Relaxed structures from a DFT study of an interstitial N2 molecule in amorphous Ga-Zn oxide (Ga:Zn = 5:1)

They can include metastable forms and reference structures, such as a clean host or a free molecule. Learned potentials proposed many of the starting structures, and made any amorphous part.

A periodic cell (Ga60N2O102Zn12), relaxed in r2SCAN:
176
Lattice="12.8622 0 0 0 12.8622 0 0 0 12.8622" pbc="T T T"
Ga 4.377 1.596 0.044
O 2.638 2.198 0.15
O 9.592 8.37 0.124
O 12.267 6.59 0.157
O 10.536 1.16 0.332
O 6.678 8.337 0.448
O 7.781 1.148 0.543
O 2.099 5.729 0.453
Ga 2.547 9.881 0.539
O 8.007 5.633 0.591
O 4.93 5.927 0.579
O 1.075 8.757 0.825
Ga 8.2 7.38 0.927
Ga 9.86 10.013 1.024
O 5.682 11.071 0.998
O 0.435 0.336 1.115
O 3.821 8.627 1.071
O 2.805 11.528 1.311
O 10.528 4.729 1.415
O 0.367 3.919 1.49
Ga 3.514 5.498 1.616
Ga 12.232 5.484 1.693
Ga 11.583 0.685 1.753
O 4.549 1.021 1.842
Ga 6.652 9.719 1.754
O 8.313 10.555 1.851
Ga 7.468 1.798 2.214
Zn 12.739 8.526 2.319
O 10.962 9.358 2.348
Zn 4.534 11.982 2.255
O 3.284 3.805 2.433
Ga 1.605 12.462 2.426
O 6.164 3.081 2.531
O 10.756 12.122 2.478
Ga 1.492 3.204 2.716
O 8.421 7.853 2.676
Ga 10.32 3.484 2.772
Ga 4.497 2.479 2.942
O 8.549 3.172 2.923
O 0.548 11.012 2.891
O 12.763 6.652 3.018
Zn 4.053 8.281 3.049
O 11.404 2.014 3.059
O 1.761 1.477 3.231
O 6.019 5.917 3.167
O 3.333 6.399 3.241
O 5.899 8.881 3.195
Zn 8.953 11.86 3.2
O 7.611 0.363 3.35
Ga 7.172 4.424 3.539
Ga 11.669 10.881 3.62
Ga 9.562 8.757 3.887
Ga 6.952 7.441 3.962
O 5.262 11.741 4.092
O 2.514 12.084 4.117
O 1.087 4.244 4.235
O 3.174 9.54 4.218
O 10.82 4.433 4.281
O 12.748 9.208 4.305
O 8.172 5.735 4.408
Ga 1.497 10.261 4.402
O 9.953 10.533 4.388
Ga 2.069 5.8 4.492
O 4.214 1.942 4.731
Ga 4.895 5.613 4.676
Ga 2.699 0.9 4.779
O 10.599 7.458 4.752
Ga 6.675 12.621 4.818
Zn 11.292 1.281 4.916
Ga 12.473 7.443 4.944
O 5.951 4.076 5
O 12.092 12.326 5.027
Ga 9.819 5.82 5.064
O 8.059 8.523 5.078
Ga 12.378 4.216 5.248
Ga 4.369 10.56 5.186
O 1.493 7.315 5.258
O 5.327 7.23 5.369
O 9.634 0.683 5.662
O 3.373 5.117 5.658
O 7.771 11.483 5.758
Ga 5.512 2.661 6.037
O 6.527 1.087 6.12
O 12.334 2.615 6.114
O 12.411 5.807 6.077
Zn 9.878 11.665 6.062
Ga 7.341 9.759 6.202
O 1.686 0.938 6.305
O 5.524 9.62 6.315
O 1.225 10.649 6.272
Ga 0.482 12.366 6.351
O 3.766 11.514 6.701
Ga 8.329 1.295 6.777
O 8.073 3.074 6.898
O 10.019 5.533 6.904
N 7.387 5.817 6.964
Ga 4.76 7.949 7.027
O 3.032 8.664 7.047
Ga 1.493 7.643 7.115
O 12.504 8.066 7.074
Ga 0.905 2.34 7.25
N 7.032 6.823 7.199
O 10.659 10.331 7.178
Ga 3.417 4.924 7.519
O 4.787 3.354 7.583
Ga 11.432 6.606 7.635
Zn 12.476 10.073 7.668
Ga 2.533 10.334 7.708
Ga 9.195 4.138 7.755
O 2.083 3.628 7.89
O 7.909 9.29 7.898
O 4.634 6.236 8.104
O 12.789 12.173 8.056
O 1.966 6.243 8.185
Ga 4.913 11.768 8.155
O 8.835 0.446 8.365
Ga 9.656 9.45 8.372
O 4.535 0.568 8.737
O 10.11 7.675 8.73
O 10.348 3.13 8.811
O 1.15 9.482 8.773
O 6.533 11.267 8.765
O 5.1 8.608 8.855
O 0.663 1.812 8.997
Ga 4.913 2.311 9.119
O 12.141 5.765 9.132
O 8.468 5.126 9.2
O 3.544 10.896 9.223
Ga 6.683 9.469 9.392
Ga 9.863 1.482 9.46
Ga 0.13 0.043 9.742
Ga 1.88 3.026 9.723
Ga 1.024 6.06 9.74
Zn 8.062 12.048 9.673
Ga 5.351 6.871 9.782
Ga 8.833 6.864 9.811
O 6.606 2.511 9.854
O 9.497 10.539 9.869
Zn 11.113 4.504 10.037
Ga 7.138 4.256 10.098
O 7.25 7.736 10.074
Zn 3.431 0.176 10.322
O 3.496 2.428 10.282
O 11.339 0.804 10.374
Ga 3.975 9.488 10.452
Ga 0.75 9.495 10.601
O 12.598 11.168 10.559
O 1.419 4.533 10.668
O 5.826 5.333 10.676
O 1.629 0.088 10.936
O 1.14 7.511 10.891
O 8.873 1.303 11.039
O 5.633 10.098 11.032
Ga 10.918 10.63 11.019
O 4.304 7.706 11.139
O 11.758 8.948 11.241
O 9.891 6.244 11.278
O 2.42 9.866 11.518
O 7.635 11.995 11.594
O 10.732 3.743 11.693
O 7.981 3.834 11.739
O 4.716 0.105 11.831
Ga 11.367 2.044 11.82
Ga 7.274 2.081 11.762
O 0.273 2.379 11.896
Ga 10.979 7.532 12.069
Ga 5.933 11.574 12.11
Ga 9.058 0.034 12.494
Ga 1.335 1.013 12.486
O 5.707 2.789 12.536
Zn 1.409 3.924 12.583
Ga 9.431 4.764 12.586
O 10.195 11.313 12.593
Zn 6.245 4.727 12.723
Ga 1.193 7.188 12.706
Ga 4.993 7.684 12.855

A periodic cell (Ga60N2O102Zn12), relaxed in HSE06:
176
Lattice="12.8622 0 0 0 12.8622 0 0 0 12.8622" pbc="T T T"
Ga 4.378 1.597 0.05
O 2.641 2.196 0.127
O 9.601 8.368 0.131
O 12.263 6.594 0.154
O 10.549 1.14 0.326
O 2.109 5.734 0.435
O 6.684 8.334 0.446
Ga 2.548 9.873 0.543
O 7.802 1.165 0.553
O 8.019 5.641 0.58
O 4.932 5.933 0.589
O 1.086 8.744 0.826
Ga 8.206 7.383 0.925
Ga 9.856 10.01 1.024
O 5.7 11.076 0.994
O 0.443 0.335 1.127
O 3.832 8.635 1.071
O 2.804 11.51 1.329
O 10.533 4.712 1.405
O 0.382 3.941 1.499
Ga 3.509 5.502 1.611
Ga 12.223 5.485 1.684
Ga 6.651 9.713 1.747
Ga 11.587 0.683 1.754
O 4.536 1.027 1.844
O 8.313 10.535 1.86
Ga 7.48 1.795 2.227
Zn 4.545 11.984 2.249
Zn 12.734 8.532 2.31
O 10.963 9.37 2.345
O 3.288 3.806 2.427
Ga 1.608 12.453 2.431
O 10.763 12.124 2.485
O 6.172 3.063 2.56
Ga 1.498 3.214 2.718
O 8.432 7.845 2.673
Ga 10.319 3.487 2.773
Ga 4.496 2.482 2.942
O 8.552 3.172 2.932
O 0.549 11.013 2.907
O 12.73 6.658 3.005
O 11.39 2.01 3.054
Zn 4.05 8.288 3.056
O 1.761 1.489 3.227
O 6.026 5.905 3.191
O 3.33 6.402 3.228
O 5.906 8.863 3.18
Zn 8.958 11.849 3.193
O 7.617 0.354 3.351
Ga 7.18 4.414 3.558
Ga 11.67 10.882 3.621
Ga 6.965 7.436 3.949
Ga 9.563 8.755 3.887
O 5.256 11.749 4.104
O 2.506 12.097 4.123
O 1.094 4.256 4.233
O 3.173 9.551 4.228
O 10.826 4.437 4.277
O 12.757 9.198 4.299
O 8.185 5.73 4.404
Ga 1.493 10.258 4.41
O 9.961 10.526 4.388
Ga 2.098 5.79 4.489
O 4.207 1.948 4.728
Ga 4.926 5.608 4.704
Ga 2.687 0.914 4.771
O 10.596 7.46 4.753
Ga 6.681 12.616 4.818
Zn 11.293 1.276 4.918
Ga 12.472 7.426 4.91
O 5.965 4.067 5.016
O 12.099 12.325 5.034
Ga 9.827 5.821 5.065
O 8.052 8.525 5.066
Ga 12.384 4.224 5.24
O 1.486 7.288 5.248
Ga 4.358 10.574 5.199
O 5.33 7.227 5.387
O 9.639 0.677 5.677
O 3.392 5.11 5.656
O 7.767 11.468 5.748
Ga 5.505 2.648 6.031
O 6.539 1.091 6.107
O 12.345 2.628 6.108
O 12.393 5.815 6.063
Zn 9.874 11.652 6.06
Ga 7.327 9.749 6.195
O 1.679 0.945 6.296
O 5.514 9.616 6.309
O 1.225 10.649 6.274
Ga 0.489 12.365 6.353
O 3.758 11.498 6.724
Ga 8.334 1.299 6.777
O 8.094 3.073 6.899
O 10.018 5.536 6.905
N 7.381 5.806 6.965
Ga 4.745 7.951 7.029
Ga 1.485 7.615 7.094
O 12.514 8.059 7.083
O 3.013 8.647 7.055
Ga 0.904 2.34 7.247
N 7.047 6.812 7.199
O 10.656 10.34 7.204
Ga 3.424 4.919 7.517
O 4.787 3.334 7.578
Ga 11.43 6.613 7.631
Zn 12.478 10.069 7.658
Ga 2.522 10.315 7.718
Ga 9.201 4.142 7.756
O 2.091 3.625 7.875
O 7.905 9.292 7.889
O 4.63 6.231 8.108
O 12.803 12.185 8.056
O 1.963 6.232 8.179
Ga 4.895 11.752 8.181
O 8.82 0.465 8.377
Ga 9.646 9.447 8.375
O 10.102 7.676 8.727
O 4.544 0.554 8.76
O 10.348 3.131 8.805
O 1.138 9.504 8.787
O 6.522 11.249 8.759
O 5.096 8.597 8.851
O 0.668 1.825 8.993
Ga 4.922 2.301 9.115
O 12.14 5.774 9.126
O 8.462 5.123 9.198
O 3.539 10.871 9.228
Ga 6.675 9.456 9.379
Ga 9.859 1.491 9.462
Ga 0.123 0.049 9.741
Ga 1.889 3.037 9.702
Ga 1.022 6.065 9.734
Zn 8.049 12.041 9.658
Ga 5.35 6.87 9.781
Ga 8.832 6.859 9.806
O 6.602 2.518 9.864
O 9.49 10.533 9.873
Zn 11.133 4.487 10.021
Ga 7.138 4.257 10.1
O 7.251 7.733 10.06
Zn 3.422 0.207 10.341
O 3.497 2.434 10.259
O 11.342 0.827 10.364
Ga 3.975 9.488 10.466
Ga 0.744 9.511 10.606
O 12.583 11.178 10.568
O 1.407 4.529 10.651
O 5.83 5.338 10.672
O 1.612 0.104 10.938
O 1.131 7.51 10.888
O 5.634 10.105 11.027
Ga 10.909 10.63 11.022
O 8.891 1.331 11.052
O 4.32 7.713 11.142
O 11.757 8.957 11.249
O 9.886 6.258 11.277
O 2.416 9.858 11.526
O 7.613 12.05 11.58
O 10.724 3.748 11.681
O 7.976 3.844 11.739
O 4.701 0.1 11.848
Ga 11.352 2.049 11.821
Ga 7.285 2.09 11.772
O 0.252 2.384 11.93
Ga 10.979 7.537 12.064
Ga 5.93 11.579 12.105
Ga 9.056 0.045 12.488
Ga 1.322 1.021 12.491
O 5.714 2.782 12.545
Zn 1.413 3.925 12.576
Ga 9.433 4.772 12.574
O 10.164 11.307 12.588
Zn 6.241 4.733 12.714
Ga 1.188 7.184 12.698
Ga 4.996 7.684 12.86
